Relaxed point defects in Zn4TeSe3 (R3m)

Each is one defect in a periodic cell, named by the atoms that it adds and removes. Nearby atoms may have rearranged, and its site needn't be the most stable one. Unless it was free, the lattice is the bulk crystal's, which may come from another functional.

One Se vacancy (Se23Te8Zn32), relaxed in r2SCAN+rVV10:
63
Lattice="2.0348 -10.5733 0 -6.1045 -24.6711 0 2.0348 -15.2726 -13.2811" pbc="T T T"
Zn 2.026 -15.571 -12.522
Se -2.075 -43.417 -10.868
Se -2.05 -36.366 -10.858
Se 0.006 -32.857 -10.86
Se -1.993 -29.388 -10.887
Se 2.083 -29.304 -10.886
Se -0.048 -25.852 -10.887
Se 2.027 -22.254 -10.879
Zn 2.042 -17.089 -10.506
Zn -4.09 -35.161 -10.058
Zn -0.016 -35.187 -10.074
Zn -2.07 -31.755 -10.083
Zn 0.056 -28.22 -10.094
Zn -0.01 -21.048 -10.095
Zn -1.662 -38.562 -9.956
Zn 1.662 -24.443 -9.98
Se 2.036 -17.524 -7.874
Se -2.05 -38.771 -7.606
Se -4.071 -35.186 -7.624
Se -2.039 -31.702 -7.633
Se -0.008 -28.171 -7.646
Se -2.028 -24.64 -7.62
Se 0.012 -21.1 -7.644
Se 0.015 -14.076 -7.634
Zn -4.07 -37.521 -6.86
Zn -4.118 -30.603 -6.852
Zn -0.003 -30.523 -6.872
Zn 2.033 -19.837 -6.927
Zn 0.043 -16.473 -6.911
Zn -2.03 -34.035 -6.824
Zn -2.031 -26.993 -6.836
Zn 0.006 -23.443 -6.84
Se 0.008 -16.445 -4.463
Se -2.042 -34.071 -4.375
Se -4.082 -30.611 -4.39
Se -2.057 -27.022 -4.398
Se 0.021 -23.482 -4.402
Se -2.035 -19.971 -4.43
Se 2.036 -12.925 -4.419
Se 0.011 -9.368 -4.448
Zn -2.051 -29.392 -3.664
Zn 0.004 -18.791 -3.662
Zn -2.029 -15.281 -3.672
Zn -4.09 -25.843 -3.573
Zn -2.031 -22.32 -3.64
Zn 2.041 -15.286 -3.643
Zn 0.024 -11.713 -3.606
Zn -4.078 -32.958 -3.47
Te -2.057 -15.314 -1.051
Te -2.019 -22.327 -1.02
Te -4.084 -18.856 -1.039
Te 0.006 -18.797 -1.039
Te 0.107 -11.737 -0.967
Te 0.01 -4.717 -1.025
Te -4.175 -25.825 -0.944
Te -4.074 -33.181 -0.789
Zn -2.067 -24.703 -0.066
Zn -1.982 -10.593 -0.067
Zn 0.054 -7.08 -0.058
Zn -4.038 -28.199 -0.013
Zn -4.115 -21.212 -0.038
Zn -2.054 -17.663 -0.018
Zn -0.038 -14.119 -0.035
